Relaxed point defects in Sr2DySbO6 (P21/c)

Each is one defect in a periodic cell, named by the atoms that it adds and removes. Nearby atoms may have rearranged, and its site needn't be the most stable one. Unless it was free, the lattice is the bulk crystal's, which may come from another functional.

One O vacancy (Dy8O47Sb8Sr16), relaxed in r2SCAN:
79
Lattice="-11.6292 0 -0.0012 -5.7822 5.8649 8.2449 11.5644 0 -16.4898" pbc="T T T"
O -0.529 0.112 -14.283
O 5.315 0.155 -14.267
O 1.527 1.176 -12.699
O 7.351 1.171 -12.645
Dy -2.959 2.933 -12.346
Dy 2.879 2.919 -12.33
O -1.169 1.616 -12.02
O 4.629 1.565 -11.926
Sr -2.848 0.204 -10.293
Sr 2.915 0.161 -10.281
Sr -0.084 3.162 -10.283
Sr 5.742 3.171 -10.297
O -3.37 2.792 -10.162
O 2.412 2.775 -10.148
O 4.477 1.742 -8.551
O 4.017 4.513 -8.625
O -1.324 1.793 -8.531
O -1.821 4.544 -8.537
Dy 5.769 0.063 -8.268
Dy -0.001 0.018 -8.238
Sb -2.938 2.919 -8.227
Sb 2.871 2.946 -8.233
Dy -5.855 5.852 -8.222
O -4.027 1.257 -7.902
O 1.767 1.348 -7.852
O -4.553 4.044 -7.933
O 1.292 4.143 -7.927
O -2.52 3.026 -6.287
O 3.358 3.088 -6.321
Sr 0.009 2.746 -6.19
Sr -2.971 5.706 -6.206
Sr 2.807 5.694 -6.187
O -6.194 0.027 -6.079
Sr -5.785 2.736 -6.137
O -0.434 0.094 -6.047
O 1.549 1.19 -4.456
O -4.678 4.278 -4.472
O 1.13 4.271 -4.501
O -4.246 1.164 -4.408
Sb -0.002 0.001 -4.107
Dy 2.89 2.947 -4.134
Dy -2.941 2.953 -4.097
Sb -5.823 5.861 -4.108
Sb -0.001 5.859 -4.092
O -6.963 1.607 -3.862
O -1.19 1.581 -3.811
O -7.391 4.69 -3.775
O -1.564 4.668 -3.771
O 0.498 5.66 -2.156
O -5.354 5.759 -2.181
Sr -0.05 3.048 -2.131
Sr -2.903 0.203 -2.037
Sr -8.683 0.263 -2.002
O -9.167 2.769 -2.002
Sr -5.944 3.122 -2.008
O -3.365 2.856 -1.915
O -7.462 4.546 -0.387
O -1.365 1.714 -0.337
O -1.651 4.475 -0.321
O -7.264 1.792 -0.24
Dy -5.865 0.051 0.031
Sb -2.888 2.933 0.017
Sb -8.866 3.066 0.04
O -4.094 1.377 0.348
O -9.938 1.305 0.4
O -4.397 4.17 0.363
Sr -5.797 2.789 2.044
O -2.431 3.017 1.957
O -8.247 3.109 2.034
Sr -2.923 5.662 2.098
Sr -11.58 2.678 2.162
Sr -8.67 5.724 2.168
O -4.649 4.263 3.812
O -10.468 4.249 3.865
Sb -11.611 5.859 4.135
O -13.203 4.708 4.444
O -7.359 4.694 4.49
O -11.222 5.8 6.088
O -5.337 5.791 6.073
